Relaxed point defects in SiC (P3m1)

Each is one defect in a periodic cell, named by the atoms that it adds and removes. Nearby atoms may have rearranged, and its site needn't be the most stable one. Unless it was free, the lattice is the bulk crystal's, which may come from another functional.

O in place of one C atom (C89OSi90), loosely relaxed in r2SCAN:
180
Lattice="9.2344 0 0 4.6172 7.9972 0 0 0 25.1819" pbc="T T T"
C 0.001 0 1.883
C 3.079 0 1.882
C 6.157 0 1.882
C 1.54 2.666 1.883
C 4.617 2.665 1.882
C 7.696 2.665 1.882
C 3.078 5.332 1.882
C 6.157 5.331 1.882
C 9.235 5.331 1.882
Si 3.08 1.779 2.513
Si 6.158 1.779 2.513
Si 9.237 1.779 2.513
Si 4.619 4.444 2.513
Si 7.698 4.444 2.513
Si 10.776 4.445 2.513
Si 6.159 7.11 2.513
Si 9.237 7.11 2.513
Si 12.315 7.11 2.513
C 3.081 1.78 4.409
C 6.159 1.78 4.408
C 9.237 1.78 4.409
C 4.619 4.445 4.408
C 7.698 4.446 4.408
C 10.776 4.446 4.409
C 6.159 7.111 4.408
C 9.237 7.111 4.409
C 12.315 7.111 4.409
Si 3.077 -0.001 5.032
Si 6.155 0 5.032
Si 9.233 0 5.031
Si 4.616 2.666 5.032
Si 7.694 2.666 5.032
Si 10.773 2.666 5.032
Si 3.077 5.331 5.032
Si 6.155 5.331 5.032
Si 9.233 5.331 5.032
C 4.612 2.663 6.922
C 7.691 2.664 6.921
C 10.768 2.663 6.921
C 6.152 5.329 6.921
C 9.229 5.329 6.922
C 12.307 5.329 6.921
C 7.69 7.994 6.921
C 10.768 7.995 6.922
C 13.847 7.995 6.921
Si 1.531 0.883 7.553
Si 4.608 0.883 7.553
Si 7.687 0.884 7.551
Si 3.069 3.549 7.553
Si 6.148 3.549 7.552
Si 9.227 3.549 7.553
Si 4.609 6.215 7.551
Si 7.687 6.215 7.553
Si 10.765 6.215 7.553
C 1.525 0.88 9.449
C 4.602 0.879 9.449
C 7.681 0.88 9.447
C 3.064 3.545 9.449
C 6.142 3.545 9.449
C 9.221 3.545 9.45
C 4.603 6.211 9.446
C 7.681 6.212 9.449
C 10.76 6.211 9.448
Si 4.606 2.659 10.073
Si 7.684 2.659 10.071
Si 10.762 2.659 10.074
Si 6.145 5.326 10.071
Si 9.223 5.325 10.072
Si 12.301 5.325 10.07
Si 7.683 7.991 10.074
Si 10.762 7.991 10.071
Si 13.84 7.99 10.067
C 4.607 2.661 11.962
C 7.685 2.661 11.962
C 10.762 2.66 11.965
C 6.146 5.327 11.962
C 9.225 5.328 11.961
C 12.302 5.326 11.958
C 7.683 7.993 11.966
C 10.762 7.993 11.959
C 13.839 7.991 11.958
Si 3.071 1.776 12.598
Si 6.148 1.775 12.593
Si 9.225 1.773 12.591
Si 4.609 4.441 12.592
Si 7.689 4.442 12.593
Si 10.765 4.441 12.593
Si 6.145 7.107 12.592
Si 9.226 7.107 12.594
Si 12.302 7.104 12.585
C 3.073 1.78 14.493
C 6.157 1.782 14.487
C 9.229 1.771 14.502
C 4.617 4.447 14.486
C 7.693 4.447 14.488
C 10.771 4.446 14.486
C 6.142 7.116 14.504
C 9.232 7.111 14.485
C 12.308 7.11 14.486
Si 13.835 7.995 15.047
Si 6.145 0.002 15.11
Si 4.614 2.667 15.112
Si 7.694 2.672 15.113
Si 10.765 2.669 15.119
Si 6.156 5.332 15.112
Si 9.229 5.332 15.118
Si 12.306 5.326 15.109
Si 7.692 7.994 15.119
O 13.674 7.901 16.923
C 4.623 2.672 16.994
C 7.704 2.661 16.999
C 10.771 2.698 16.996
C 6.151 5.346 16.997
C 9.231 5.332 17.001
C 12.307 5.334 16.991
C 7.725 7.983 16.993
C 10.772 7.993 16.991
Si 4.616 0.899 17.636
Si 7.596 0.912 17.646
Si 3.083 3.549 17.636
Si 6.149 3.553 17.632
Si 9.239 3.56 17.621
Si 4.591 6.129 17.649
Si 7.701 6.225 17.62
Si 10.764 6.216 17.624
Si 1.769 1.015 17.702
C 1.543 0.892 19.535
C 4.625 0.887 19.52
C 7.708 0.884 19.499
C 3.08 3.563 19.519
C 6.16 3.557 19.512
C 9.234 3.55 19.509
C 4.619 6.233 19.5
C 7.691 6.222 19.509
C 10.774 6.22 19.51
Si 3.086 1.782 20.138
Si 6.16 1.778 20.136
Si 9.233 1.771 20.145
Si 4.62 4.443 20.137
Si 7.694 4.441 20.143
Si 10.771 4.441 20.14
Si 6.15 7.109 20.144
Si 9.232 7.106 20.14
Si 12.313 7.108 20.14
C 3.078 1.772 22.039
C 6.153 1.767 22.034
C 9.228 1.769 22.036
C 4.611 4.438 22.034
C 7.689 4.435 22.037
C 10.766 4.435 22.037
C 6.149 7.101 22.035
C 9.227 7.099 22.037
C 12.305 7.1 22.033
Si 1.539 0.885 22.658
Si 4.615 0.883 22.659
Si 7.693 0.882 22.659
Si 3.075 3.55 22.659
Si 6.153 3.549 22.656
Si 9.23 3.549 22.66
Si 4.614 6.216 22.659
Si 7.691 6.214 22.66
Si 10.768 6.214 22.66
C 1.537 0.885 24.548
C 7.694 0.884 24.549
C 6.154 3.55 24.547
C 9.231 3.55 24.55
C 4.615 6.217 24.549
C 7.692 6.216 24.55
C 4.616 0.884 24.551
C 3.076 3.552 24.55
C 10.771 6.216 24.55
Si 1.539 2.664 25.174
Si 4.617 2.664 25.173
Si 7.695 2.664 25.174
Si 3.078 5.33 25.174
Si 6.156 5.33 25.174
Si 9.234 5.33 25.175
Si 4.618 7.996 25.175
Si 7.695 7.996 25.174
Si 10.774 7.996 25.174

O in place of one C atom (C89OSi90, charge +1, atomic moments summing to 0.4 μB), loosely relaxed in r2SCAN:
180
Lattice="9.2344 0 0 4.6172 7.9972 0 0 0 25.1819" pbc="T T T"
C 0.002 0.001 1.888
C 3.081 0.001 1.887
C 6.159 0.001 1.887
C 1.541 2.667 1.887
C 4.62 2.667 1.887
C 7.698 2.667 1.888
C 3.081 5.333 1.888
C 6.159 5.332 1.888
C 9.237 5.333 1.888
Si 3.083 1.781 2.513
Si 6.161 1.78 2.514
Si 9.239 1.781 2.514
Si 4.622 4.446 2.514
Si 7.7 4.446 2.515
Si 10.779 4.447 2.514
Si 6.161 7.112 2.514
Si 9.24 7.112 2.514
Si 12.317 7.112 2.514
C 3.087 1.783 4.412
C 6.165 1.783 4.414
C 9.243 1.784 4.414
C 4.626 4.449 4.414
C 7.704 4.449 4.416
C 10.783 4.45 4.413
C 6.166 7.114 4.413
C 9.245 7.115 4.413
C 12.322 7.115 4.414
Si 0.007 0.004 5.026
Si 3.086 0.004 5.026
Si 6.164 0.004 5.03
Si 1.546 2.671 5.026
Si 4.623 2.669 5.028
Si 7.701 2.668 5.03
Si 3.085 5.336 5.03
Si 6.161 5.335 5.03
Si 9.241 5.335 5.029
C 0.009 0.004 6.927
C 3.088 0.002 6.921
C 6.166 0.003 6.93
C 1.547 2.672 6.921
C 4.624 2.669 6.924
C 7.701 2.667 6.93
C 3.086 5.337 6.93
C 6.161 5.334 6.929
C 9.241 5.334 6.924
Si 1.551 0.894 7.532
Si 4.623 0.891 7.547
Si 7.702 0.888 7.547
Si 3.084 3.556 7.547
Si 6.159 3.553 7.549
Si 9.239 3.556 7.546
Si 4.622 6.223 7.547
Si 7.7 6.22 7.546
Si 10.776 6.22 7.551
C 1.553 0.894 9.44
C 4.623 0.887 9.448
C 3.082 3.556 9.448
C 9.234 3.552 9.447
C 7.695 6.217 9.447
C 7.708 0.881 9.475
C 6.156 3.551 9.453
C 4.62 6.23 9.474
C 10.773 6.217 9.453
Si 0.03 0.014 9.984
Si 1.545 2.677 10.058
Si 4.62 2.665 10.071
Si 7.698 2.671 10.064
Si 6.164 5.328 10.064
Si 9.234 5.33 10.066
Si 12.31 5.331 10.071
Si 7.709 7.995 10.058
Si 10.773 7.992 10.071
C 3.072 0.005 11.949
O 0.218 0.121 11.859
C 1.541 2.658 11.949
C 6.121 0.006 11.955
C 7.698 2.643 11.955
C 4.619 2.666 11.961
C 3.068 5.299 11.956
C 6.139 5.342 11.956
C 9.222 5.324 11.957
Si 3.086 1.782 12.595
Si 6.147 1.771 12.6
Si 9.256 1.854 12.602
Si 4.608 4.438 12.6
Si 7.694 4.442 12.599
Si 10.759 4.438 12.602
Si 6.235 7.089 12.601
Si 9.22 7.098 12.603
Si 12.094 6.986 12.676
C 3.076 1.778 14.484
C 6.15 1.773 14.488
C 9.23 1.759 14.461
C 4.609 4.442 14.488
C 7.689 4.441 14.485
C 10.764 4.434 14.489
C 6.137 7.116 14.461
C 9.22 7.108 14.49
C 12.29 7.097 14.51
Si 3.069 0.004 15.119
Si 6.13 -0.001 15.135
Si 1.538 2.657 15.119
Si 4.61 2.663 15.12
Si 7.681 2.659 15.114
Si 6.143 5.323 15.114
Si 9.225 5.327 15.124
Si 12.298 5.31 15.136
Si 13.833 7.987 15.113
C 4.608 2.661 17.001
C 7.689 2.659 16.994
C 10.761 2.657 16.999
C 6.147 5.331 16.994
C 9.224 5.326 17.003
C 12.302 5.322 17.01
C 7.681 7.992 16.998
C 10.76 7.994 17.009
C 13.841 7.991 16.992
Si 1.524 0.88 17.633
Si 4.602 0.883 17.636
Si 7.683 0.882 17.632
Si 3.066 3.543 17.636
Si 6.146 3.548 17.628
Si 9.223 3.547 17.633
Si 4.605 6.212 17.632
Si 7.683 6.214 17.633
Si 10.76 6.212 17.637
C 1.526 0.88 19.514
C 4.603 0.881 19.516
C 7.685 0.881 19.513
C 3.066 3.545 19.516
C 6.146 3.547 19.511
C 9.223 3.546 19.514
C 4.606 6.213 19.513
C 7.683 6.213 19.514
C 10.762 6.212 19.517
Si 6.143 1.768 20.148
Si 4.604 4.434 20.148
Si 7.682 4.434 20.149
Si 3.063 1.767 20.152
Si 9.221 1.768 20.151
Si 10.76 4.433 20.151
Si 6.143 7.099 20.151
Si 9.221 7.099 20.151
Si 12.299 7.1 20.15
C 3.064 1.766 22.042
C 6.142 1.767 22.039
C 9.221 1.767 22.041
C 4.604 4.432 22.04
C 7.682 4.432 22.04
C 10.76 4.432 22.041
C 6.143 7.098 22.041
C 9.221 7.098 22.041
C 12.299 7.098 22.041
Si 1.529 0.881 22.667
Si 4.607 0.881 22.666
Si 7.685 0.881 22.666
Si 3.068 3.546 22.666
Si 6.146 3.546 22.666
Si 9.224 3.547 22.667
Si 4.607 6.212 22.666
Si 7.685 6.212 22.667
Si 10.763 6.212 22.667
C 1.534 0.884 24.555
C 4.613 0.884 24.554
C 7.69 0.884 24.554
C 6.151 3.55 24.554
C 9.229 3.55 24.555
C 3.073 3.55 24.554
C 4.612 6.216 24.554
C 7.69 6.216 24.555
C 10.769 6.216 24.555
Si 1.537 2.664 25.178
Si 4.615 2.664 25.178
Si 7.694 2.664 25.178
Si 3.076 5.33 25.179
Si 6.155 5.329 25.178
Si 9.233 5.33 25.178
Si 4.615 7.995 25.179
Si 7.694 7.996 25.178
Si 10.772 7.996 25.178

O in place of one C atom (C189OSi190, charge +2), relaxed in r2SCAN:
380
Lattice="-10.7735 -7.9972 0 1.5391 -13.3287 0 -4.6172 2.6657 25.1819" pbc="T T T"
Si -7.696 -18.66 -0.002
Si -9.234 -15.994 -0.002
Si -6.156 -15.995 -0.001
Si -3.078 -15.995 -0.001
Si -7.695 -13.329 -0.001
Si -4.617 -13.329 -0.001
Si -1.539 -13.329 -0.001
Si -9.235 -10.663 -0.001
Si -6.156 -10.663 0
Si -3.078 -10.663 -0.001
Si 0 -10.663 -0.002
Si -7.696 -7.997 -0.001
Si -4.617 -7.997 -0.001
Si -1.539 -7.997 -0.001
Si -6.157 -5.332 -0.001
Si -3.078 -5.332 -0.001
Si 0 -5.331 -0.001
Si -1.539 -2.666 -0.002
Si 0 0 -0.001
C -7.695 -18.66 1.883
C -9.234 -15.994 1.883
C -6.156 -15.994 1.883
C -3.078 -15.994 1.883
C -7.695 -13.328 1.883
C -4.617 -13.328 1.883
C -1.539 -13.328 1.883
C -9.234 -10.662 1.883
C -6.156 -10.662 1.883
C -3.078 -10.662 1.883
C 0 -10.662 1.883
C -10.773 -7.997 1.883
C -7.695 -7.997 1.883
C -4.617 -7.997 1.883
C -1.539 -7.997 1.883
C -6.156 -5.331 1.883
C -3.078 -5.331 1.883
C 0 -5.331 1.883
C -1.539 -2.665 1.883
Si -9.234 -19.548 2.515
Si -7.695 -16.882 2.515
Si -4.617 -16.882 2.515
Si -9.234 -14.217 2.515
Si -6.156 -14.217 2.516
Si -3.078 -14.216 2.515
Si -10.773 -11.551 2.515
Si -7.695 -11.551 2.516
Si -4.617 -11.551 2.516
Si -1.539 -11.551 2.515
Si -9.234 -8.885 2.516
Si -6.156 -8.885 2.516
Si -3.078 -8.885 2.516
Si 0 -8.885 2.515
Si -7.695 -6.219 2.515
Si -4.617 -6.219 2.515
Si -1.539 -6.219 2.515
Si -3.078 -3.553 2.515
Si -1.539 -0.888 2.515
C -9.234 -19.548 4.408
C -7.695 -16.882 4.408
C -9.234 -14.217 4.408
C -6.156 -14.217 4.409
C -3.078 -14.216 4.408
C -10.773 -11.551 4.408
C -7.695 -11.551 4.409
C -4.617 -11.55 4.409
C -1.539 -11.55 4.408
C -9.234 -8.885 4.409
C -6.156 -8.885 4.409
C -3.078 -8.885 4.409
C 0 -8.885 4.408
C -7.695 -6.219 4.408
C -4.617 -6.219 4.408
C -1.539 -6.219 4.408
C -6.156 -3.553 4.408
C -3.078 -3.553 4.408
C -1.539 -0.888 4.408
Si -7.695 -18.66 5.03
Si -9.234 -15.994 5.03
Si -6.156 -15.994 5.031
Si -10.773 -13.328 5.031
Si -7.695 -13.328 5.031
Si -4.617 -13.328 5.031
Si -1.539 -13.328 5.03
Si -9.234 -10.662 5.03
Si -6.156 -10.662 5.03
Si -3.078 -10.662 5.031
Si 0 -10.662 5.03
Si -10.774 -7.996 5.03
Si -7.695 -7.996 5.03
Si -4.617 -7.996 5.031
Si -1.539 -7.997 5.031
Si -6.156 -5.331 5.031
Si -3.078 -5.331 5.031
Si -4.617 -2.665 5.03
Si -1.539 -2.665 5.03
C -9.234 -15.994 6.92
C -6.156 -15.994 6.92
C -10.773 -13.328 6.921
C -7.695 -13.328 6.92
C -4.617 -13.328 6.92
C -1.539 -13.328 6.921
C -9.234 -10.662 6.921
C -6.156 -10.662 6.92
C -3.078 -10.662 6.921
C 0 -10.663 6.921
C -10.773 -7.997 6.921
C -7.695 -7.997 6.921
C -4.617 -7.997 6.92
C -1.539 -7.997 6.92
C -9.234 -5.331 6.921
C -6.156 -5.331 6.921
C -3.078 -5.331 6.92
C -4.617 -2.665 6.92
C -1.539 -2.665 6.92
Si -9.234 -17.771 7.547
Si -10.773 -15.106 7.547
Si -7.695 -15.106 7.547
Si -4.617 -15.106 7.547
Si -9.234 -12.44 7.547
Si -6.156 -12.44 7.547
Si -3.078 -12.44 7.547
Si 0 -12.44 7.546
Si -10.773 -9.774 7.546
Si -7.695 -9.774 7.546
Si -4.617 -9.774 7.547
Si -1.539 -9.774 7.547
Si -9.234 -7.108 7.546
Si -6.156 -7.108 7.547
Si -3.078 -7.108 7.547
Si -7.695 -4.442 7.547
Si -4.617 -4.443 7.547
Si -1.539 -4.443 7.547
Si -3.078 -1.777 7.547
C -9.234 -17.771 9.446
C -10.773 -15.105 9.445
C -7.695 -15.105 9.446
C -4.617 -15.106 9.446
C -9.234 -12.439 9.446
C -6.156 -12.44 9.446
C -3.078 -12.44 9.446
C -10.773 -9.774 9.447
C -7.695 -9.774 9.446
C -4.617 -9.774 9.445
C -1.539 -9.774 9.446
C -12.312 -7.108 9.447
C -9.234 -7.108 9.447
C -6.157 -7.108 9.446
C -3.078 -7.108 9.446
C -7.696 -4.443 9.446
C -4.617 -4.443 9.445
C -1.539 -4.442 9.446
C -3.078 -1.777 9.446
Si -10.773 -18.658 10.06
Si -9.234 -15.993 10.063
Si -6.156 -15.993 10.063
Si -10.773 -13.329 10.062
Si -7.694 -13.328 10.063
Si -4.617 -13.329 10.063
Si -9.233 -10.663 10.06
Si -6.155 -10.663 10.063
Si -3.078 -10.662 10.062
Si -10.773 -7.996 10.056
Si -7.694 -7.997 10.061
Si -4.616 -7.997 10.063
Si -1.539 -7.996 10.063
Si -9.234 -5.329 10.061
Si -6.156 -5.33 10.062
Si -3.078 -5.331 10.063
Si -4.618 -2.666 10.063
Si -1.54 -2.666 10.06
Si -3.079 0 10.061
C -10.774 -18.659 11.96
C -9.234 -15.993 11.958
C -6.156 -15.993 11.958
C -10.773 -13.328 11.957
C -7.695 -13.327 11.958
C -4.617 -13.328 11.958
C -12.313 -10.663 11.96
C -9.234 -10.663 11.96
C -6.156 -10.662 11.958
C -3.079 -10.662 11.957
C -10.773 -7.996 11.962
C -7.695 -7.996 11.96
C -4.617 -7.996 11.958
C -1.539 -7.997 11.958
C -9.234 -5.33 11.96
C -6.156 -5.33 11.957
C -3.078 -5.33 11.958
C -4.617 -2.665 11.958
C -3.079 0.001 11.96
Si -10.773 -16.878 12.582
Si -7.695 -16.878 12.582
Si -9.233 -14.216 12.582
Si -6.156 -14.216 12.583
Si -10.773 -11.555 12.579
Si -7.692 -11.552 12.582
Si -4.617 -11.551 12.582
Si -1.543 -11.548 12.579
Si -12.318 -8.888 12.564
Si -9.229 -8.888 12.564
Si -6.153 -8.886 12.582
Si -3.078 -8.884 12.582
Si -10.773 -6.212 12.564
Si -7.691 -6.217 12.579
Si -4.616 -6.219 12.582
Si -1.539 -6.22 12.582
Si -6.156 -3.553 12.582
Si -3.081 -3.555 12.582
Si -4.62 -0.889 12.582
C -10.772 -16.885 14.484
C -12.311 -14.218 14.482
C -9.233 -14.218 14.483
C -6.156 -14.216 14.483
C -10.773 -11.553 14.481
C -4.619 -11.55 14.483
C -7.698 -11.548 14.484
C -1.541 -11.55 14.481
C -12.312 -8.885 14.498
C -9.235 -8.884 14.498
C -6.16 -8.884 14.484
C -3.08 -8.885 14.482
C -10.773 -6.219 14.497
C -7.694 -6.218 14.481
C -4.616 -6.218 14.482
C -9.235 -3.556 14.484
C -6.155 -3.552 14.483
C -3.076 -3.551 14.484
C -4.614 -0.887 14.484
Si -10.774 -7.996 14.942
Si -10.786 -18.655 15.096
Si -12.315 -15.995 15.102
Si -9.234 -15.993 15.104
Si -10.773 -13.335 15.102
Si -7.695 -13.33 15.103
Si -4.619 -13.327 15.103
Si -12.31 -10.676 15.096
Si -9.237 -10.676 15.096
Si -6.156 -10.662 15.104
Si -3.085 -10.659 15.102
Si -7.685 -7.988 15.096
Si -4.617 -7.994 15.102
Si -9.222 -5.326 15.096
Si -6.15 -5.327 15.102
Si -3.076 -5.333 15.102
Si -7.694 -2.664 15.103
Si -4.617 -2.665 15.104
Si -3.089 0.009 15.096
C -12.31 -15.999 16.993
C -9.235 -15.997 16.996
C -10.772 -13.328 16.994
C -7.695 -13.323 16.994
C -4.613 -13.331 16.994
C -6.159 -10.661 16.996
C -3.078 -10.664 16.994
C -12.308 -10.643 16.991
C -9.24 -10.641 16.991
O -10.779 -7.992 17.02
C -7.717 -8.003 16.99
C -4.622 -7.997 16.993
C -12.296 -5.347 16.99
C -9.25 -5.345 16.991
C -6.157 -5.331 16.994
C -3.075 -5.328 16.993
C -7.7 -2.667 16.994
C -4.614 -2.664 16.996
C -3.056 -0.006 16.99
Si -12.324 -17.768 17.629
Si -10.774 -15.108 17.627
Si -7.697 -15.104 17.628
Si -12.311 -12.454 17.63
Si -9.235 -12.453 17.63
Si -6.154 -12.44 17.628
Si -3.088 -12.434 17.629
Si -7.686 -9.78 17.636
Si -4.619 -9.773 17.627
Si -6.146 -7.101 17.629
Si -3.078 -7.109 17.626
Si -10.774 -4.432 17.636
Si -7.685 -4.436 17.63
Si -4.615 -4.443 17.627
Si -6.157 -1.779 17.627
Si -3.088 -1.783 17.635
Si -10.774 -9.884 17.667
Si -12.398 -7.059 17.662
Si -9.143 -7.054 17.666
C -12.31 -17.773 19.51
C -10.774 -15.106 19.511
C -7.696 -15.105 19.511
C -12.313 -12.439 19.51
C -9.234 -12.439 19.51
C -6.155 -12.441 19.511
C -13.853 -9.776 19.512
C -10.774 -9.759 19.501
C -7.694 -9.776 19.512
C -4.616 -9.775 19.51
C -12.297 -7.118 19.5
C -9.249 -7.118 19.501
C -6.158 -7.111 19.51
C -3.078 -7.109 19.51
C -10.774 -4.442 19.512
C -7.698 -4.444 19.51
C -4.618 -4.445 19.51
C -6.158 -1.779 19.511
C -4.615 0.886 19.51
Si -12.314 -14.221 20.15
Si -3.08 -8.885 20.15
Si -4.615 -6.221 20.15
Si -7.696 -0.89 20.15
Si -10.775 -16.879 20.152
Si -9.235 -14.22 20.15
Si -10.774 -11.567 20.152
Si -7.691 -11.557 20.152
Si -4.619 -11.552 20.15
Si -12.325 -8.894 20.155
Si -9.223 -8.894 20.155
Si -6.152 -8.888 20.152
Si -13.863 -6.215 20.151
Si -10.774 -6.207 20.155
Si -7.684 -6.214 20.152
Si -6.155 -3.554 20.15
Si -3.082 -3.559 20.152
Si -9.234 -3.549 20.152
Si -4.623 -0.891 20.152
C -10.774 -16.883 22.037
C -12.313 -14.217 22.037
C -9.236 -14.217 22.037
C -13.853 -11.552 22.037
C -7.695 -11.552 22.037
C -4.616 -11.553 22.037
C -10.774 -11.548 22.034
C -12.312 -8.886 22.034
C -9.236 -8.886 22.034
C -6.156 -8.887 22.037
C -3.078 -8.887 22.036
C -13.848 -6.224 22.033
C -10.774 -6.222 22.034
C -7.7 -6.223 22.034
C -4.619 -6.222 22.036
C -9.236 -3.555 22.037
C -6.158 -3.556 22.037
C -7.696 -0.89 22.037
C -4.618 -0.89 22.037
Si -12.312 -17.771 22.668
Si -10.774 -15.105 22.669
Si -12.315 -12.441 22.668
Si -9.233 -12.441 22.668
Si -6.155 -12.442 22.669
Si -13.855 -9.777 22.669
Si -10.774 -9.774 22.67
Si -7.693 -9.777 22.669
Si -4.616 -9.776 22.669
Si -12.312 -7.11 22.67
Si -9.235 -7.11 22.67
Si -6.155 -7.111 22.668
Si -3.078 -7.109 22.668
Si -10.774 -4.44 22.669
Si -7.697 -4.442 22.668
Si -4.619 -4.444 22.669
Si -9.235 -1.776 22.669
Si -6.158 -1.779 22.669
Si -4.618 0.886 22.668
C -12.312 -12.439 24.55
C -9.235 -12.44 24.55
C -13.851 -9.774 24.55
C -10.774 -9.774 24.55
C -7.696 -9.774 24.55
C -12.312 -7.109 24.55
C -9.235 -7.109 24.55
C -6.158 -7.108 24.549
C -13.852 -4.444 24.549
C -10.774 -4.444 24.55
C -7.696 -4.444 24.549
C -4.616 0.889 24.549
C -13.852 -15.106 24.55
C -10.774 -15.106 24.551
C -6.157 -12.44 24.551
C -4.618 -9.775 24.551
C -4.618 -4.443 24.551
C -9.235 -1.778 24.551
C -6.156 -1.778 24.551

One interstitial H atom (C90HSi90, charge +1), loosely relaxed in r2SCAN:
181
Lattice="9.2344 0 0 4.6172 7.9972 0 0 0 25.1819" pbc="T T T"
Si 4.614 2.664 0.002
Si 7.693 2.664 0.003
Si 10.77 2.664 0.003
Si 6.154 5.329 0.003
Si 9.231 5.33 0.003
Si 12.309 5.329 0.002
Si 7.692 7.995 0.002
Si 10.77 7.995 0.001
Si 13.848 7.995 0.002
C 0 0.001 1.885
C 3.078 0.001 1.886
C 6.156 0.001 1.885
C 1.539 2.666 1.886
C 4.617 2.666 1.886
C 7.696 2.666 1.886
C 3.078 5.332 1.885
C 6.156 5.332 1.886
C 9.235 5.332 1.886
Si 3.081 1.78 2.518
Si 6.159 1.78 2.518
Si 9.237 1.78 2.518
Si 4.62 4.446 2.518
Si 7.698 4.446 2.518
Si 10.776 4.445 2.518
Si 6.159 7.111 2.518
Si 9.237 7.112 2.518
Si 12.315 7.111 2.517
C 3.084 1.783 4.411
C 6.162 1.782 4.411
C 9.241 1.783 4.411
C 4.623 4.448 4.411
C 7.702 4.448 4.411
C 10.78 4.448 4.411
C 6.162 7.114 4.41
C 9.241 7.114 4.411
C 12.319 7.114 4.41
Si 0.003 0.003 5.032
Si 3.081 0.003 5.032
Si 6.16 0.002 5.032
Si 1.543 2.668 5.032
Si 4.621 2.669 5.032
Si 7.699 2.668 5.032
Si 3.081 5.334 5.032
Si 6.16 5.334 5.032
Si 9.238 5.334 5.032
C 0.003 0.002 6.922
C 3.082 0.002 6.922
C 6.159 0.002 6.922
C 1.543 2.668 6.922
C 4.62 2.668 6.921
C 7.699 2.668 6.922
C 3.081 5.334 6.922
C 6.16 5.333 6.922
C 9.238 5.334 6.922
Si 1.54 0.889 7.548
Si 4.619 0.889 7.548
Si 7.696 0.889 7.548
Si 3.079 3.554 7.548
Si 6.157 3.554 7.547
Si 9.236 3.555 7.548
Si 4.618 6.22 7.547
Si 7.696 6.22 7.548
Si 10.774 6.22 7.548
C 1.539 0.887 9.448
C 4.617 0.887 9.447
C 7.695 0.887 9.448
C 3.079 3.553 9.447
C 6.155 3.553 9.446
C 9.234 3.553 9.447
C 4.617 6.219 9.447
C 7.695 6.218 9.447
C 10.773 6.219 9.448
Si 0.003 0.001 10.06
Si 3.083 0.001 10.06
Si 6.159 0.002 10.061
Si 1.543 2.668 10.06
Si 4.62 2.667 10.062
Si 7.697 2.668 10.06
Si 3.081 5.332 10.061
Si 6.159 5.331 10.06
Si 9.237 5.333 10.063
C 0.007 0.004 11.961
C 3.087 0.004 11.956
C 6.162 0.004 11.959
C 1.547 2.672 11.956
C 4.623 2.669 11.958
C 7.699 2.671 11.956
C 3.085 5.335 11.959
C 6.163 5.333 11.956
C 9.241 5.335 11.96
Si 3.087 1.783 12.58
Si 6.164 1.784 12.58
Si 9.243 1.793 12.565
Si 4.627 4.447 12.58
Si 7.705 4.45 12.582
Si 10.783 4.45 12.581
Si 6.173 7.11 12.566
Si 9.245 7.114 12.582
Si 12.318 7.113 12.572
C 3.09 1.786 14.483
C 6.168 1.789 14.484
C 9.249 1.804 14.472
C 4.632 4.45 14.484
C 7.71 4.453 14.487
C 10.788 4.456 14.487
C 6.185 7.111 14.473
C 9.252 7.118 14.487
C 12.335 7.123 14.486
Si 0.047 0.029 14.989
Si 3.095 0.008 15.098
Si 6.161 0.016 15.101
Si 1.554 2.678 15.098
Si 4.625 2.671 15.104
Si 7.699 2.677 15.102
Si 3.094 5.328 15.101
Si 6.166 5.331 15.102
Si 9.247 5.34 15.108
H 12.937 7.453 16.543
C 6.157 0.009 17.006
C 4.614 2.665 16.998
C 7.695 2.682 16.999
C 10.759 2.655 16.993
C 3.086 5.329 17.006
C 6.169 5.325 16.999
C 9.243 5.337 17
C 7.678 7.991 16.993
C 13.809 7.974 16.987
Si 1.558 0.899 17.633
Si 4.603 0.889 17.632
Si 3.072 3.541 17.633
Si 6.147 3.549 17.635
Si 9.231 3.562 17.634
Si 7.701 6.213 17.635
Si 10.77 6.218 17.641
Si 7.634 0.957 17.683
Si 4.647 6.13 17.685
C 1.514 0.873 19.502
C 4.604 0.881 19.515
C 7.682 0.89 19.534
C 3.066 3.545 19.515
C 6.146 3.548 19.517
C 9.226 3.551 19.515
C 4.612 6.207 19.535
C 7.689 6.213 19.516
C 10.767 6.216 19.519
Si 3.063 1.767 20.151
Si 6.134 1.774 20.166
Si 9.221 1.778 20.161
Si 4.604 4.422 20.166
Si 7.685 4.435 20.157
Si 10.762 4.436 20.157
Si 6.152 7.095 20.161
Si 9.224 7.1 20.157
Si 12.298 7.099 20.161
C 3.06 1.764 22.038
C 6.14 1.767 22.047
C 9.222 1.768 22.043
C 4.603 4.43 22.047
C 7.681 4.432 22.044
C 10.76 4.433 22.043
C 6.144 7.099 22.043
C 9.222 7.098 22.043
C 12.301 7.099 22.043
Si 1.528 0.88 22.676
Si 4.604 0.879 22.674
Si 7.685 0.882 22.674
Si 3.065 3.545 22.674
Si 6.146 3.547 22.677
Si 9.224 3.548 22.674
Si 4.607 6.212 22.675
Si 7.686 6.212 22.674
Si 10.763 6.213 22.674
C 1.533 0.884 24.555
C 4.609 0.884 24.555
C 7.689 0.885 24.555
C 3.072 3.548 24.555
C 6.15 3.55 24.556
C 9.228 3.55 24.555
C 4.611 6.215 24.555
C 7.69 6.215 24.555
C 10.768 6.215 24.554
